Relaxed structures: amorphous SiO2/HfO2 with an oxide layer of 75% Sn and 25% B

Each slab has the added oxide between SiO2 below and HfO2 above. Learned potentials melted, quenched and relaxed it. DFT then relaxed only its middle, for up to 12 steps.

A slab (B2Hf24O111Si24Sn6), relaxed in r2SCAN:
167
Lattice="10.5 0 0 0 10.5 0 0 0 29" pbc="T T F"
O 3.696 0.195 5.245
O 1.957 2.213 5.282
O 0.95 10.071 5.332
O 6.264 9.827 5.445
O 7.103 7.134 5.618
O 8.821 9.131 5.628
Si 2.177 0.62 5.705
O 6.562 4.452 5.713
O 9.173 5.46 5.709
O 1.336 4.87 5.799
O 0.394 7.495 5.96
Si 5.102 0.3 6.101
Si 2.313 3.588 6.149
O 3.919 3.954 6.057
Si 7.304 8.705 6.073
Si 10.387 9.056 6.116
O 5.554 1.892 6.221
Si 7.601 5.665 6.155
Si 0.138 5.901 6.309
Si 5.445 3.518 6.515
O 2.238 0.575 7.313
O 4.855 10.169 7.585
O 2.057 3.175 7.696
O 6.982 8.707 7.686
O 10.259 9.547 7.658
O 7.612 5.646 7.778
O 0.058 5.784 7.924
O 5.776 3.847 8.105
Si 1.889 1.726 8.381
O 4.657 7.613 8.491
Si 5.565 8.991 8.451
O 0.335 1.472 8.777
Si 6.919 4.729 8.909
Si 10.296 10.442 8.987
Si 0.652 5.944 9.472
O 2.711 1.177 9.697
O 2.296 5.985 9.655
O 8.815 10.473 9.697
O 5.734 5.344 9.832
Si 5.287 6.846 9.81
O 5.462 9.728 9.888
O 7.948 4.229 9.998
O 0.661 9.99 10.239
O 10.459 4.745 10.342
O 0.584 7.358 10.324
O 6.696 7.553 10.29
O 2.836 8.904 10.276
Si 2.181 10.362 10.54
O 9.391 2.289 10.556
Si 2.277 7.385 10.674
O 6.856 1.235 10.771
Si 8.47 1.023 10.894
Si 9.246 3.838 10.867
O 4.111 6.943 10.904
Si 5.94 10.472 11.215
Si 7.09 7.805 11.868
O 2.213 0.294 12.101
O 4.777 0.606 12.131
O 6.7 9.364 12.13
O 8.644 7.536 12.191
O 2.408 7.333 12.415
O 8.634 0.795 12.501
O 8.998 3.841 12.52
O 1.493 3.418 12.691
Sn 4.293 6.339 12.785
O 6.188 6.798 12.75
O 4.038 4.395 12.961
Si 3.476 0.546 13.059
O 0.167 6.012 13.229
Si 9.658 7.259 13.444
Si 2.836 3.503 13.577
O 0.09 8.551 13.729
Sn 8.201 2.217 13.795
O 3.318 1.946 13.932
Sn 0.117 4.181 13.915
O 3.431 9.839 14.148
Sn 1.997 8.31 14.26
O 6.543 3.078 14.447
O 10.093 2.183 14.505
O 3.888 7.029 14.576
O 8.674 6.843 14.705
O 2.193 4.318 14.909
B 8.207 5.585 14.972
B 6.146 4.229 15.092
O 6.857 5.398 15.079
O 9.034 4.489 15.178
O 7.998 0.826 15.325
O 5.23 0.693 15.685
O 1.47 9.863 15.687
O 4.945 4.24 15.801
Sn 10.326 0.693 15.907
O 1.736 7.106 15.899
Sn 3.34 5.707 15.992
Hf 3.255 0.581 16.212
Si 6.694 0.632 16.304
O 1.507 1.78 16.386
O 9.781 9.442 16.752
O 6.821 9.72 17.141
O 3.403 9.416 17.28
O 6.801 1.814 17.495
O 3.927 6.853 17.54
Hf 1.212 8.495 17.486
O 9.745 1.675 17.59
O 3.614 1.993 17.62
O 3.147 4.495 17.647
O 10.44 4.264 17.784
O 6.913 4.388 17.795
O 10.116 7.206 17.803
O 6.816 7.28 17.79
Hf 1.662 3.09 18.008
Hf 5.09 3.355 18.022
Hf 5.104 8.525 18.048
Hf 8.468 8.479 18.019
Hf 8.622 3.388 18.125
O 0.98 9.94 18.772
Hf 10.456 5.85 19.298
Hf 3.301 5.949 19.328
Hf 6.833 5.92 19.314
O 1.682 7.338 19.346
O 8.479 10.072 19.277
Hf 6.703 0.749 19.392
Hf 10.21 0.732 19.385
O 5.03 4.833 19.418
O 5.328 9.93 19.367
O 8.649 4.866 19.526
O 1.237 2.13 19.641
O 1.647 4.767 19.599
O 5.416 2.291 19.692
O 8.505 2.186 19.754
O 5.038 7.353 19.751
O 8.488 7.387 19.77
O 3.307 1.002 21.41
O 6.812 1.002 21.411
O 10.31 1.001 21.412
O 3.315 6.252 21.411
O 6.816 6.252 21.407
O 10.312 6.251 21.41
O 3.315 3.529 21.611
O 6.817 3.53 21.608
O 10.315 3.53 21.609
O 3.314 8.781 21.605
O 6.813 8.78 21.602
O 10.315 8.779 21.605
Hf 1.564 2.417 21.896
Hf 5.067 2.419 21.895
Hf 8.565 2.417 21.897
Hf 1.565 7.668 21.892
Hf 5.064 7.668 21.89
Hf 8.564 7.668 21.89
Hf 3.316 5.003 22.997
Hf 6.817 5.007 22.995
Hf 10.315 5.003 22.997
Hf 3.313 10.255 22.995
Hf 6.813 10.252 22.994
Hf 10.312 10.254 22.995
O 1.562 1.049 23.369
O 5.061 1.05 23.367
O 8.562 1.05 23.372
O 1.564 3.857 23.425
O 5.068 3.86 23.422
O 8.565 3.86 23.422
O 1.565 6.299 23.365
O 5.067 6.3 23.364
O 8.564 6.303 23.368
O 1.563 9.108 23.417
O 5.064 9.108 23.418
O 8.562 9.109 23.414

A slab (B2Hf24O111Si24Sn6), relaxed in r2SCAN:
167
Lattice="10.5 0 0 0 10.5 0 0 0 29" pbc="T T F"
O 6.327 1.685 5.246
O 8.274 3.358 5.165
O 5.627 4.313 5.48
O 10.084 5.055 5.574
O 4.597 10.316 5.606
O 1.891 0.118 5.705
Si 6.782 3.162 5.737
O 0.167 2.249 5.88
Si 9.652 3.538 6.021
O 1.067 7.062 6.027
O 9.02 7.674 6.047
O 9.786 10.264 6.006
O 7.184 9.766 6.109
Si 5.993 0.391 6.174
O 3.271 8.268 6.246
O 3.303 5.57 6.322
Si 3.222 9.884 6.327
Si 0.534 0.724 6.409
Si 10.114 6.482 6.385
Si 8.67 9.215 6.537
Si 4.653 4.762 6.746
Si 2.508 6.942 6.739
O 6.888 3.154 7.365
O 4.352 3.371 7.583
O 9.363 3.619 7.604
O 5.704 0.952 7.698
O 5.41 5.811 7.712
O 3.261 10.345 7.879
O 0.81 0.624 8.038
O 9.987 6.098 7.977
Si 5.638 2.513 8.171
O 8.748 9.251 8.159
O 2.224 7.022 8.331
Si 9.175 4.836 8.643
O 6.569 7.898 8.656
Si 2.168 0.381 8.928
O 7.698 5.417 8.907
Si 6.348 6.304 8.912
O 2.692 1.88 9.334
O 2.269 4.545 9.31
Si 1.288 5.875 9.326
Si 7.641 8.925 9.334
O 5.857 2.302 9.747
O 10.33 4.943 9.81
O 7.037 10.291 9.94
Si 2.266 3.16 10.169
O 1.691 10.006 10.179
O 5.715 6.181 10.415
Si 5.835 0.797 10.51
O 8.29 7.97 10.493
O 4.439 0.15 10.683
O 1.431 6.752 10.675
O 0.843 2.835 10.831
O 10.078 0.716 11.39
Si 0.725 10.088 11.441
O 8.784 3.058 11.497
O 3.195 3.38 11.515
O 10.429 8.738 11.615
Si 10.162 2.291 11.717
Si 5.586 5.654 11.93
Si 9.043 7.956 11.919
O 6.494 1.352 12
O 5.989 4.092 11.969
Si 0.895 6.524 12.171
O 9.779 6.534 12.346
O 4.013 5.76 12.388
Si 3.005 4.551 12.608
O 1.467 5.063 12.651
O 1.641 10.221 12.807
Sn 7.459 3.288 12.903
O 8.153 8.556 13.059
B 6.587 0.782 13.24
O 6.364 6.309 13.187
O 1.724 7.524 13.178
O 10.476 2.386 13.341
Si 2.115 8.969 13.734
O 6.166 10.122 13.699
O 7.291 1.686 14.102
O 3.167 3.844 14.142
O 8.359 4.595 14.19
Sn 1.604 2.506 14.334
O 3.62 9.218 14.284
Sn 7.597 9.251 14.819
Hf 6.506 5.643 15.046
O 6.062 3.711 15.211
O 1.374 9.066 15.231
O 9.551 9.078 15.246
O 0.925 4.134 15.349
O 2.145 1.247 15.645
B 0.133 8.405 15.56
O 6.853 7.641 15.743
Sn 9.445 4.362 15.914
Sn 3.232 10.087 16.006
Sn 2.661 5.012 16.105
O 7.337 0.114 16.244
Hf 6.801 2.018 16.23
O 4.403 6.019 16.152
O 0.287 7.181 16.176
O 8.047 5.672 16.464
O 4.647 0.845 16.63
O 8.572 2.768 16.658
O 2.844 3.629 17.554
O 10.478 4.791 17.625
O 3.116 8.788 17.552
Hf 7.575 7.263 17.694
O 2.29 6.19 17.806
O 5.751 2.815 17.92
O 9.27 8.507 17.86
O 5.878 8.464 17.971
Hf 3.81 1.898 18.145
Hf 0.236 6.934 18.213
Hf 4.334 7.019 18.15
O 2.131 0.744 18.331
O 6.157 5.922 18.32
O 8.912 6.239 18.943
O 7.674 0.399 19.215
Hf 5.816 4.22 19.353
Hf 9.567 4.371 19.436
Hf 2.285 4.584 19.405
Hf 2.61 9.673 19.366
Hf 9.162 9.665 19.426
Hf 6.023 9.794 19.434
O 4.373 0.396 19.484
O 4.082 5.571 19.543
O 0.729 8.663 19.631
O 7.714 3.564 19.835
O 4.06 3.093 19.88
O 0.711 3.187 19.885
O 0.741 5.791 19.867
O 4.156 8.305 19.883
O 7.672 8.415 19.906
O 2.442 4.336 21.527
O 5.943 4.34 21.529
O 9.434 4.34 21.529
O 2.441 9.584 21.523
O 5.942 9.588 21.524
O 9.433 9.589 21.524
O 2.445 1.809 21.718
O 5.946 1.812 21.724
O 9.444 1.813 21.722
O 2.444 7.058 21.72
O 5.944 7.061 21.724
O 9.443 7.061 21.722
Hf 0.695 2.924 22.01
Hf 4.195 2.925 22.009
Hf 7.694 2.929 22.013
Hf 0.695 8.173 22.006
Hf 4.196 8.174 22.007
Hf 7.693 8.178 22.01
Hf 2.444 0.337 23.105
Hf 5.945 0.339 23.109
Hf 9.443 0.339 23.108
Hf 2.444 5.588 23.11
Hf 5.945 5.589 23.114
Hf 9.443 5.59 23.113
O 0.696 1.485 23.535
O 4.194 1.484 23.535
O 7.695 1.486 23.536
O 0.693 4.294 23.481
O 4.194 4.294 23.483
O 7.692 4.296 23.491
O 0.695 6.736 23.535
O 4.194 6.736 23.537
O 7.695 6.737 23.538
O 0.692 9.543 23.475
O 4.193 9.543 23.478
O 7.692 9.545 23.485

A slab (B2Hf24O111Si24Sn6), relaxed in r2SCAN:
167
Lattice="10.5 0 0 0 10.5 0 0 0 30" pbc="T T F"
O 10.432 10.447 5.44
O 2.629 0.649 5.541
O 0.204 5.222 5.538
O 7.85 9.579 5.564
O 0.784 2.546 5.719
O 2.8 4.302 5.658
O 8.093 5.905 5.729
O 5.471 4.987 5.77
O 6.049 7.687 5.923
O 9.876 7.841 5.892
O 5.212 10.276 5.937
Si 1.084 0.961 6.022
Si 1.238 4.073 6.119
Si 9.383 9.387 6.133
Si 6.55 6.152 6.236
Si 9.622 6.257 6.239
O 4.524 2.376 6.253
Si 6.425 9.243 6.321
Si 4.026 0.804 6.41
Si 4.257 4.004 6.353
O 1.032 0.646 7.609
O 1.184 4.244 7.731
O 9.28 9.691 7.739
O 6.723 6.075 7.831
O 3.598 0.367 7.943
O 4.113 4.438 7.91
O 9.85 6.064 7.857
O 6.734 9.429 7.923
Si 2.177 0.593 8.732
Si 8.024 10.09 8.687
O 7.815 1.216 8.777
Si 0.467 5.274 8.751
O 5.628 2.714 9.057
Si 4.796 4.077 9.335
O 1.305 6.639 9.278
Si 6.608 6.421 9.391
O 1.702 9.501 9.413
Si 7.015 2.196 9.794
O 2.172 1.687 9.872
O 8.116 6.726 9.918
O 10.446 4.515 10.025
O 5.858 5.118 9.977
O 5.704 7.664 9.971
Si 1.234 8.071 10.14
O 8.184 9.481 10.14
O 8.099 3.339 10.208
O 3.656 3.94 10.447
Si 8.543 8.039 10.794
Si 9.551 3.531 10.906
O 10.184 8.065 10.854
O 10.35 2.112 10.996
O 6.604 1.449 11.176
Si 1.398 1.752 11.312
O 2.309 7.836 11.352
Si 5.708 8.009 11.572
O 1.477 0.261 11.912
O 4.99 9.464 11.883
Si 3.328 3.975 12.028
O 7.329 7.987 11.977
O 2.202 2.81 12.233
O 4.671 6.989 12.328
O 9.508 4.164 12.385
O 2.617 5.371 12.407
Si 3.019 6.943 12.509
Si 6.87 1.317 12.762
O 4.626 3.726 12.953
B 1.721 10.263 13.135
O 8.049 0.306 13.153
Si 4.621 10.072 13.336
O 7.266 2.8 13.406
O 5.475 0.931 13.51
O 3.046 0.068 13.669
O 0.072 1.617 13.85
O 7.409 5.549 13.864
O 2.488 7.467 13.927
O 0.805 9.591 13.858
Sn 9.305 3.106 14.014
Sn 5.994 4.184 14.294
O 5.017 8.984 14.449
Hf 9.415 0.184 14.626
Si 8.55 5.946 14.938
O 9.634 7.159 14.855
O 9.284 4.54 15.383
O 4.817 5.38 15.417
Hf 1.282 8.079 15.39
O 8.704 1.868 15.567
O 4.152 2.536 15.746
Sn 2.893 0.89 15.924
O 1.669 2.866 15.944
O 7.638 9.502 15.885
O 10.198 9.511 16.043
Sn 3.154 4.385 16.102
O 2.479 9.472 16.094
O 6.644 3.643 16.22
O 7.687 6.529 16.243
Sn 5.737 9.205 16.228
O 2.042 6.029 16.296
O 4.809 0.36 16.789
Hf 8.943 8.152 16.78
Hf 8.426 2.949 17.37
Hf 6.184 5.625 17.38
O 0.283 7.485 17.351
O 5.311 7.691 17.429
Hf 5.291 2.234 17.562
O 4.678 4.255 17.693
O 10.022 1.501 17.758
O 2.376 1.192 17.861
Sn 1.051 2.765 17.913
O 7.06 1.686 17.996
O 10.265 4.354 18.009
O 2.358 4.232 18.27
O 7.681 4.688 18.291
Hf 1.186 6.009 18.299
O 7.941 8.242 18.477
O 5.468 5.903 19.324
O 2.959 6.438 19.336
O 4.233 2.401 19.378
Hf 4.546 7.82 19.442
B 7.544 9.105 19.445
O 3.619 9.536 19.362
Hf 3.962 4.541 19.624
Hf 9.765 0.915 19.708
O 8.849 2.734 19.687
Hf 2.764 0.689 19.796
O 6.252 9.077 19.94
O 8.374 10.073 19.906
O 1.196 2.289 19.968
Hf 8.998 4.796 19.968
O 0.249 5.981 20.047
O 0.95 10.132 20.02
O 7.81 6.062 20.765
O 4.743 7.773 21.488
O 4.675 4.612 21.568
O 10.095 4.223 21.7
O 4.856 0.9 21.826
O 10.084 0.915 21.759
O 2.121 4.404 21.828
O 2.044 7.866 21.769
O 10.142 7.892 21.85
O 2.061 0.748 21.914
Hf 1.221 2.611 22.056
O 7.316 4.104 22.118
Hf 1.014 6.066 22.074
Hf 0.932 9.562 22.138
Hf 6.047 9.56 22.062
Hf 6.257 5.931 22.245
O 7.292 7.956 22.289
O 7.366 0.472 22.714
Hf 6.168 2.409 23.204
Hf 3.531 7.839 23.183
Hf 8.895 4.29 23.302
Hf 3.65 4.54 23.337
Hf 8.953 7.631 23.34
Hf 3.583 0.652 23.436
Hf 9.128 0.952 23.435
O 2.807 2.616 23.506
O 10.391 2.615 23.581
O 10.201 6.042 23.644
O 4.879 6.368 23.619
O 4.826 9.375 23.631
O 2.387 6.157 23.672
O 2.276 9.499 23.745
O 7.761 5.982 23.762
O 9.799 9.527 23.788
O 7.978 2.562 24.144
O 5.339 3.895 24.123
O 5.108 1.343 24.443

A slab (B2Hf24O111Si24Sn6), relaxed in r2SCAN:
167
Lattice="10.5 0 0 0 10.5 0 0 0 29" pbc="T T F"
O 8.019 7.15 5.092
O 6.321 9.27 5.197
O 5.318 6.712 5.344
O 8.17 0.663 5.547
O 4.869 4.063 5.485
O 5.598 1.404 5.719
O 0.346 6.641 5.739
Si 6.573 7.713 5.67
O 3.066 2.214 5.897
Si 6.651 0.181 5.984
O 2.818 5.676 5.991
O 0.367 1.914 6.136
Si 4.449 5.534 6.085
Si 9.285 6.987 6.131
Si 4.62 2.615 6.217
O 8.524 3.012 6.316
Si 9.27 1.555 6.412
O 1.88 10.378 6.463
Si 1.857 1.486 6.694
Si 1.638 6.504 6.741
O 9.398 8.479 6.783
O 8.886 5.684 7.013
O 2.342 7.92 7.061
O 6.735 7.722 7.29
Si 8.494 4.187 7.429
O 6.513 10.289 7.582
O 9.37 0.597 7.736
O 4.791 5.529 7.68
Si 1.972 9.331 7.696
O 4.869 2.918 7.819
Si 9.541 9.507 8.039
O 7.057 4.287 8.13
O 1.124 5.967 8.208
O 2.27 1.735 8.282
Si 6.81 8.898 8.4
O 9.59 3.572 8.457
Si 5.484 4.293 8.474
O 0.569 9.319 8.532
O 3.149 9.835 8.688
O 8.333 9.069 8.999
Si 2.664 0.685 9.545
Si 0.505 6.425 9.67
O 5.957 8.567 9.739
Si 9.763 3.949 9.98
O 9.658 5.559 9.971
O 5.693 4.383 10.064
O 3.34 4.117 10.245
O 10.463 7.829 10.288
O 0.765 3.569 10.419
O 1.358 0.344 10.521
O 3.829 1.076 10.619
O 1.686 6.066 10.688
O 8.7 3.253 10.945
Si 1.968 4.505 10.941
Si 4.625 4.352 11.272
O 7.919 7.707 11.331
Si 6.568 8.633 11.267
O 7.04 10.204 11.457
Si 9.494 7.728 11.583
Si 4.045 1.524 12.193
O 4.645 3.019 12.205
O 4.631 5.653 12.176
O 9.778 9.238 12.349
Sn 0.92 0.266 12.409
O 10.316 1.886 12.529
Si 8.903 2.77 12.471
O 2.172 4.253 12.504
O 5.672 8.167 12.499
O 9.937 6.581 12.606
Si 6.811 0.504 12.847
O 7.593 1.943 12.876
O 5.207 0.687 12.983
O 2.53 1.376 12.955
O 9.502 3.975 13.399
Sn 1.008 3.358 13.723
Hf 5.253 6.639 13.821
Si 9.104 9.398 13.948
O 7.063 5.511 14.007
O 7.638 10.114 13.961
Sn 8.947 5.994 14.229
O 10.31 10.457 14.313
O 9.003 8.031 14.73
O 4.711 4.875 14.934
O 1.393 4.937 14.977
O 3.586 7.22 14.984
O 0.617 2.368 15.32
O 4.872 9.47 15.672
O 6.294 7.095 15.759
O 9.398 5.242 15.937
Sn 3.138 5.451 16.043
O 1.811 9.875 15.997
Sn 6.288 5.097 16.291
Hf 0.338 0.606 16.405
O 6.522 3.138 16.356
Hf 3.241 8.677 16.52
Sn 0.383 4.09 16.609
Hf 6.308 8.827 16.789
O 2.412 3.701 17.002
O 2.102 6.93 17.074
O 7.111 0.122 17.262
O 9.695 2.642 17.37
O 4.578 5.521 17.531
O 9.721 10.222 17.716
Hf 6.155 1.901 17.784
O 7.529 5.539 17.816
O 4.324 0.826 17.914
O 1.372 1.221 17.985
O 4.838 8.576 18.09
O 0.503 5.177 18.357
Hf 2.993 2.37 18.525
B 9.038 2.797 18.555
O 7.551 8.428 18.68
O 2.46 8.994 18.72
O 7.915 2.06 18.811
O 4.996 3.17 18.808
Hf 1.369 7.142 18.942
Hf 8.124 10.373 19.154
B 10.082 4.888 19.332
Hf 7.75 6.593 19.355
O 0.021 8.482 19.446
O 9.427 3.723 19.493
Hf 4.306 4.965 19.549
Hf 4.327 10.016 19.474
Hf 0.865 10.27 19.471
O 6.159 0.401 19.817
O 2.734 3.751 19.797
O 2.755 0.774 20.031
O 9.686 6.049 19.976
O 2.834 6.389 19.989
O 9.715 0.745 20.068
O 5.995 6.146 20.063
O 0.934 4.822 21.676
O 4.429 4.824 21.678
O 7.939 4.826 21.678
O 0.929 10.073 21.67
O 4.439 10.074 21.672
O 7.933 10.076 21.671
O 0.938 2.101 21.859
O 4.432 2.102 21.864
O 7.935 2.101 21.864
O 0.935 7.348 21.868
O 4.434 7.35 21.866
O 7.932 7.35 21.866
Hf 2.684 0.984 22.149
Hf 6.183 0.985 22.152
Hf 9.685 0.982 22.151
Hf 2.684 6.231 22.161
Hf 6.183 6.234 22.158
Hf 9.683 6.231 22.161
Hf 0.936 3.566 23.257
Hf 4.433 3.567 23.259
Hf 7.937 3.567 23.257
Hf 0.934 8.817 23.255
Hf 4.435 8.819 23.255
Hf 7.934 8.821 23.256
O 2.679 4.857 23.634
O 6.184 4.86 23.629
O 9.688 4.86 23.635
O 2.681 10.108 23.617
O 6.186 10.113 23.627
O 9.683 10.111 23.626
O 2.683 2.414 23.684
O 6.183 2.42 23.68
O 9.687 2.417 23.677
O 2.686 7.668 23.687
O 6.182 7.671 23.684
O 9.682 7.67 23.683

A slab (B2Hf24O111Si24Sn6), relaxed in r2SCAN:
167
Lattice="10.5 0 0 0 10.5 0 0 0 29" pbc="T T F"
O 5.676 0.878 5.14
O 5.989 3.707 5.272
O 4.788 8.552 5.356
O 7.83 5.786 5.547
O 5.156 6.067 5.902
Si 5.959 2.256 6.022
Si 6.423 5.077 6.048
O -0.001 6.681 5.995
O 2.629 6.923 6.034
Si 5.198 10.013 5.959
Si 4.192 7.309 6.262
O 2.158 2.069 6.416
O 1.403 4.589 6.411
Si 8.938 6.659 6.402
O 8.448 8.192 6.395
O 8.978 0.225 6.63
O 7.445 2.252 6.645
O 3.774 10.405 6.628
Si 1.363 6.176 6.734
O 10.113 2.678 6.938
O 6.44 9.789 6.98
O 4.737 2.256 7.122
Si 1.163 3.161 7.098
Si 3.377 1.341 7.212
Si 8.837 1.728 7.242
Si 8.029 9.513 7.188
O 6.666 4.734 7.642
O 8.926 6.031 7.913
O 4.245 7.67 7.859
O 1.363 6.406 8.362
O 6.693 7.176 8.483
Si 7.486 5.762 8.596
O 2.813 1.052 8.709
O 1.645 3.34 8.653
O 8.643 1.626 8.85
O 8.263 9.516 8.798
Si 5.213 7.354 9.1
Si 2.346 2.277 9.659
O 4.971 6 10.009
Si 1.158 6.415 9.976
O 7.914 5.518 10.112
O 5.005 8.605 10.126
Si 7.907 1.865 10.294
O 3.688 2.863 10.309
O 10.156 6.927 10.272
O 6.378 2.474 10.35
Si 8.683 9.6 10.368
O 2.273 7.377 10.576
O 10.263 9.976 10.648
O 1.221 1.783 10.724
O 1.198 4.935 10.742
O 7.849 0.377 10.971
Si 8.742 6.648 11.014
O 8.884 2.884 11.056
O 8.215 8.194 11.097
Si 5.018 2.738 11.223
Sn 3.536 8.607 11.425
Si 0.858 0.341 11.502
Si 5.22 5.773 11.602
Sn 10.298 3.994 11.704
O 2.277 10.069 11.681
O 5.019 4.207 11.961
O 4.774 1.504 12.246
O 6.682 6.182 12.153
O 9.161 5.65 12.307
O 4.233 6.868 12.416
O 0.288 0.836 12.906
O 4.661 9.408 13.078
O 0.21 3.254 13.438
O 7.343 3.269 13.421
Si 4.876 0.515 13.532
Sn 7.505 5.242 13.731
O 9.909 8.526 13.82
O 1.469 7.187 13.941
O 6.317 0.884 14.222
Si 0.02 1.805 14.273
Sn 4.639 7.372 14.42
O 8.873 1.204 14.513
Si 7.41 2.068 14.521
B 0.461 7.969 14.457
O 3.679 0.89 14.572
B 1.982 6.16 14.759
O 6.292 6.41 14.794
O 3.308 5.969 14.881
O 8.971 5.174 15
O 0.729 0.595 15.277
O 1.082 5.372 15.412
Hf 9.354 9.698 15.421
O 0.144 2.92 15.658
Si 10.24 4.544 15.708
O 3.794 8.656 15.723
O 0.552 8.39 15.796
O 7.353 2.814 15.918
O 7.752 8.815 15.94
Sn 2.558 10.449 15.859
O 2.45 1.461 17.318
O 9.947 4.542 17.336
O 5.682 6.825 17.512
O 9.722 9.791 17.473
O 5.6 1.5 17.607
O 2.285 9.439 17.572
O 2.341 3.983 17.712
O 5.654 4.025 17.693
O 2.23 6.902 17.668
O 9.242 7.104 17.686
O 5.647 9.299 17.721
Hf 7.339 8.036 17.77
O 9.209 1.96 17.851
Sn 7.287 2.68 17.879
Hf 0.608 2.777 17.86
Hf 0.519 8.036 17.943
Hf 4.005 7.98 17.91
Hf 4.025 2.783 18.055
Hf 2.242 5.434 19.141
Hf 5.756 5.45 19.113
Hf 9.281 5.526 19.102
Hf 5.713 0.144 19.152
Hf 2.282 0.169 19.218
Hf 9.263 0.309 19.153
O 0.636 1.323 19.297
O 7.469 6.53 19.318
O 7.419 1.263 19.395
O 7.66 4.027 19.399
O 4.018 6.525 19.384
O 0.505 6.555 19.438
O 7.637 9.275 19.437
O 3.947 1.325 19.485
O 0.487 3.99 19.565
O 3.928 9.232 19.592
O 0.586 9.268 19.604
O 4.017 4.016 19.652
O 2.281 5.137 21.252
O 5.779 5.14 21.252
O 9.272 5.141 21.253
O 2.28 10.388 21.253
O 5.78 10.391 21.254
O 9.273 10.392 21.254
O 2.285 2.612 21.444
O 5.785 2.614 21.45
O 2.286 7.862 21.446
O 9.284 2.616 21.45
O 5.786 7.865 21.45
O 9.283 7.866 21.45
Hf 0.535 3.728 21.736
Hf 4.035 3.729 21.737
Hf 7.533 3.731 21.739
Hf 0.535 8.978 21.737
Hf 4.036 8.979 21.738
Hf 7.534 8.982 21.741
Hf 2.285 1.142 22.837
Hf 5.785 1.144 22.84
Hf 9.284 1.145 22.839
Hf 2.285 6.391 22.835
Hf 5.785 6.392 22.838
Hf 9.284 6.395 22.838
O 0.531 5.099 23.205
O 4.034 5.098 23.208
O 7.53 5.101 23.212
O 0.531 10.349 23.207
O 4.035 10.349 23.209
O 7.53 10.352 23.214
O 0.537 2.29 23.263
O 4.033 2.291 23.264
O 7.536 2.294 23.265
O 0.537 7.54 23.262
O 4.034 7.54 23.264
O 7.536 7.543 23.266
